Relaxed structures from a DFT study of W5Si3 (I4/mcm)

They can include metastable forms and reference structures, such as a clean host or a free molecule. Learned potentials proposed many of the starting structures, and made any amorphous part.

A crystal (W5Si3), relaxed in rev-vdW-DF2:
{"group": "I4/mcm", "cell": {"a": 9.648, "c": 4.963}, "sites": [["Si", "4a", 0, 0, 0.25], ["Si", "8h", 0.1681, 0.3319, 0], ["W", "4b", 0, 0.5, 0.25], ["W", "16k", 0.0752, 0.2243, 0.5]]}
